Relaxed structures: Pm-3n Nb3Sn(111) on R-3m Sb2Te3(0001)

1 cell of Nb3Sn(111) on 3 of Sb2Te3(0001), with [1-10] along [10-10]; the film is strained by −0.9% and −0.9% in the plane and +1.0% along its normal. The learned potential PET-MAD placed the film on the substrate, for up to three pairs of terminations. DFT then relaxed up to 6 Å on each side of the interface, with the rest of the substrate held and the rest of the film rigid, and the same atoms of each slab alone.

The strained slab of Pm-3n Nb3Sn(111) alone (24 Nb and 8 Sn atoms), relaxed in r2SCAN+rVV10:
32
Lattice="0 7.4168 0 -6.4231 -3.7084 0 0 0 25.6" pbc="T T F"
Nb -1.405 -0.751 7.13
Nb -3.088 1.545 7.126
Nb -0.258 1.853 7.126
Sn -5.867 0.883 7.612
Nb -3.611 -0.959 8.474
Nb -2.174 3.558 8.473
Nb -5.399 3.769 8.471
Sn -1.587 0.886 9.452
Nb -5.864 -0.973 9.946
Nb -4.263 1.818 9.942
Nb -1.06 5.517 9.939
Sn -3.728 4.593 10.781
Nb -3.238 -0.051 11.569
Nb -1.577 2.782 11.576
Nb -6.376 3.637 11.574
Sn -5.874 0.886 12.3
Nb -5.327 -1.901 13.07
Nb -3.733 2.752 13.071
Nb -2.137 5.516 13.069
Sn -1.591 0.884 13.847
Nb -5.89 2.728 14.649
Nb -4.27 -0.021 14.652
Nb -1.039 3.655 14.652
Sn -3.731 4.595 15.254
Nb -6.359 -1.965 16.187
Nb -3.166 1.892 16.184
Nb -1.675 6.441 16.186
Sn -5.873 0.885 16.952
Nb -3.808 -1.096 17.554
Nb -5.193 3.666 17.552
Nb -2.197 3.799 17.554
Sn -1.594 0.893 18.466

The interface (24 Nb, 18 Sb, 8 Sn and 27 Te atoms), relaxed in r2SCAN+rVV10:
77
Lattice="0 7.4168 0 -6.4231 -3.7084 0 0 0 56" pbc="T T F"
Te -4.277 0 7.304
Te -6.418 3.709 7.304
Te -2.136 3.709 7.304
Sb -4.278 -2.469 8.995
Sb -6.419 1.239 8.995
Sb -2.137 1.239 8.995
Te -6.421 -1.234 10.968
Te -2.139 -1.234 10.968
Te -4.28 2.474 10.968
Sb -4.282 0 12.935
Sb 0 0 12.935
Sb -2.141 3.708 12.935
Te -4.282 -2.472 14.636
Te -2.141 1.236 14.636
Te 0 4.944 14.636
Te -2.141 -1.236 17.665
Te -4.282 2.472 17.665
Te 0 2.472 17.665
Sb -4.282 0 19.366
Sb 0 0 19.366
Sb -2.141 3.708 19.366
Te -4.282 -2.472 21.34
Te -2.141 1.236 21.34
Te 0 4.944 21.34
Sb -2.141 -1.236 23.314
Sb -4.282 2.472 23.314
Sb 0 2.472 23.314
Te -4.282 0 25.015
Te 0 0 25.015
Te -2.141 3.708 25.015
Te -4.282 -2.472 28.044
Te -2.141 1.236 28.044
Te 0 4.944 28.044
Sb -2.141 -1.236 29.745
Sb -4.282 2.472 29.745
Sb 0 2.472 29.745
Te -2.138 3.705 31.651
Te -4.281 -0.003 31.782
Te -6.42 3.709 31.814
Sb -2.124 1.228 33.706
Sb -4.295 4.932 33.704
Sb -0.005 4.967 33.703
Te -6.389 -1.285 35.461
Te -2.117 -1.176 35.465
Te -4.351 2.468 35.461
Sn -2.134 3.706 37.575
Nb -6.27 -2.021 38.218
Nb -1.522 -0.721 38.223
Nb -5.025 2.736 38.222
Sn -4.268 -0.002 38.915
Nb -2.032 1.828 39.729
Nb -3.807 4.572 39.729
Nb -0.539 4.729 39.723
Sn -6.409 3.708 40.602
Nb -5.882 -0.923 41.22
Nb -2.658 -0.936 41.216
Nb -4.263 1.859 41.218
Sn -2.127 3.71 42.019
Nb -4.787 -2.746 42.788
Nb -1.627 0.928 42.787
Nb -6.389 1.826 42.789
Sn -4.266 0.002 43.554
Nb -3.75 2.771 44.278
Nb -0.5 2.771 44.278
Nb -2.126 5.586 44.282
Sn -6.404 3.709 45.085
Nb -4.3 -1.823 45.931
Nb -5.827 0.942 45.928
Nb -2.666 0.88 45.928
Sn -2.124 3.706 46.399
Nb -0.078 1.862 47.424
Nb -4.748 2.863 47.426
Nb -1.546 6.401 47.425
Sn -4.265 0.003 48.331
Nb -2.216 2.051 48.725
Nb -0.642 4.458 48.724
Nb -3.511 4.624 48.722

The strained slab of Pm-3n Nb3Sn(111) alone (24 Nb and 8 Sn atoms), relaxed in r2SCAN+rVV10:
32
Lattice="0 7.4168 0 -6.4231 -3.7084 0 0 0 25.6" pbc="T T F"
Sn -2.122 3.701 7.242
Nb -6.292 -2.014 8.053
Nb -1.53 -0.765 8.068
Nb -4.99 2.744 8.057
Sn -4.268 -0.009 8.664
Nb -2.018 1.818 9.443
Nb -3.811 4.556 9.442
Nb -0.533 4.734 9.439
Sn -6.404 3.702 10.376
Nb -2.647 -0.957 10.944
Nb -4.248 1.865 10.946
Nb -5.895 -0.929 10.954
Sn -2.124 3.704 11.762
Nb -4.774 -2.75 12.533
Nb -1.628 0.929 12.533
Nb -6.388 1.812 12.536
Sn -4.262 -0.005 13.291
Nb -3.746 2.765 14.015
Nb -0.496 2.764 14.015
Nb -2.121 5.579 14.019
Sn -6.4 3.702 14.822
Nb -4.295 -1.829 15.668
Nb -5.823 0.935 15.665
Nb -2.662 0.874 15.664
Sn -2.12 3.699 16.135
Nb -0.073 1.855 17.161
Nb -4.744 2.856 17.162
Nb -1.542 6.394 17.162
Sn -4.261 -0.004 18.068
Nb -2.212 2.044 18.462
Nb -0.638 4.451 18.461
Nb -3.507 4.617 18.458
